Relaxed surfaces of ZrF2 (P63/mmc)

Miller indices refer to the conventional cell with roughly a = 3.1 Å, c = 9.9 Å. A slab's termination, or an adsorbate's site, needn't be the most stable one. Unless it was free, the lattice is the bulk crystal's, which may come from another functional.

A (0001) slab (8 F and 4 Zr atoms), relaxed in r2SCAN+rVV10:
12
Lattice="3.0768 0 0 -1.5384 2.6646 0 0 0 32.5906" pbc="T T F"
F 0 1.776 7.489
Zr 1.538 0.888 8.865
F 0 1.776 10.236
F 1.538 0.888 12.448
Zr 0 1.776 13.82
F 1.538 0.888 15.191
F 0 1.776 17.4
Zr 1.538 0.888 18.771
F 0 1.776 20.142
F 1.538 0.888 22.355
Zr 0 1.776 23.725
F 1.538 0.888 25.102
